Relaxed crystal structures

LiAg3Au3 (P63/m), relaxed in r2SCAN:
{"group": "P6_3/m", "cell": {"a": 7.628, "c": 4.713}, "sites": [["Li", "2c", "1/3", "2/3", 0.25], ["Ag", "6h", 0.0466, 0.2393, 0.25], ["Au", "6h", 0.4763, 0.3822, 0.25]]}

Li3CuAg4 (I4/mmm), relaxed in r2SCAN:
{"group": "I4/mmm", "cell": {"a": 4.402, "c": 12.435}, "sites": [["Li", "2a", 0, 0, 0], ["Li", "4e", 0, 0, 0.2547], ["Cu", "2b", 0, 0, 0.5], ["Ag", "8g", 0, 0.5, 0.1225]]}

LiAg7 (P4/mmm), relaxed in r2SCAN:
{"group": "P4/mmm", "cell": {"a": 4.089, "c": 8.1}, "sites": [["Li", "1a", 0, 0, 0], ["Ag", "1b", 0, 0, 0.5], ["Ag", "1c", 0.5, 0.5, 0], ["Ag", "1d", 0.5, 0.5, 0.5], ["Ag", "4i", 0, 0.5, 0.2459]]}

LiAg3Au3 (Cmmm), relaxed in r2SCAN:
{"group": "Cmmm", "cell": {"a": 4.034, "b": 28.977, "c": 4.018}, "sites": [["Au", "2b", 0.5, 0, 0], ["Au", "2d", 0, 0, 0.5], ["Li", "4i", 0, 0.0707, 0], ["Ag", "4j", 0, 0.4302, 0.5], ["Au", "4i", 0, 0.3605, 0], ["Au", "4j", 0, 0.1396, 0.5], ["Ag", "4i", 0, 0.2141, 0], ["Ag", "4j", 0, 0.2866, 0.5]]}
